Relaxed point defects in Sc2Se3 (R-3c)

Each is one defect in a periodic cell, named by the atoms that it adds and removes. Nearby atoms may have rearranged, and its site needn't be the most stable one. Unless it was free, the lattice is the bulk crystal's, which may come from another functional.

One Se vacancy (Sc24Se35, net moment 1.2 μB), relaxed in r2SCAN+rVV10:
59
Lattice="-3.359 9.6966 -6.1441 -10.077 17.454 0 6.718 7.7573 6.1441" pbc="T T T"
Se -5.445 17.478 -4.656
Se -2.082 11.592 -4.551
Se -5.662 13.459 -4.599
Se -9.07 19.28 -4.596
Se -8.824 23.255 -4.612
Se -12.347 25.107 -4.569
Sc -3.468 9.666 -3.323
Sc -6.705 15.534 -3.276
Sc -10.087 21.343 -3.237
Sc -9.974 29.227 -2.973
Sc -3.373 17.471 -2.865
Sc -6.718 23.257 -2.886
Se -4.404 23.161 -1.551
Se -1.051 5.694 -1.507
Se -4.341 11.502 -1.549
Se -1.044 13.667 -1.528
Se -4.607 15.522 -1.531
Se -7.77 17.337 -1.543
Se -1.064 17.343 -1.529
Se -4.414 19.508 -1.524
Se -7.968 21.324 -1.522
Se -7.79 25.322 -1.549
Se -7.786 28.972 -1.511
Sc -3.358 13.578 -0.189
Sc -6.725 19.372 -0.198
Sc -0.013 19.4 -0.183
Sc -3.347 25.197 -0.199
Sc -6.703 31.028 -0.172
Sc 0.1 7.6 -0.086
Sc 0.005 3.807 0.211
Sc -6.703 15.513 0.187
Sc -0.012 15.492 0.196
Sc -3.333 21.339 0.179
Sc -6.713 27.14 0.197
Sc -3.466 9.717 0.268
Se 1.011 9.583 1.475
Se -2.279 11.735 1.51
Se 1.262 13.579 1.549
Se -2.31 15.398 1.541
Se 1.003 17.559 1.542
Se -5.671 21.274 1.489
Se -2.298 23.384 1.534
Se -5.467 25.197 1.525
Se -5.659 29.197 1.544
Se 1.04 5.862 1.605
Se -5.702 17.558 1.603
Se -2.114 19.407 1.556
Sc 3.376 5.848 2.913
Sc 0.012 11.631 2.883
Sc -3.353 17.459 2.887
Sc 3.375 13.572 3.268
Sc 0.008 19.408 3.281
Sc -3.365 25.192 3.27
Se 5.654 9.793 4.617
Se 2.116 11.627 4.597
Se 2.381 15.639 4.634
Se -1.246 17.454 4.615
Se -1.05 21.454 4.611
Se -4.604 23.27 4.631
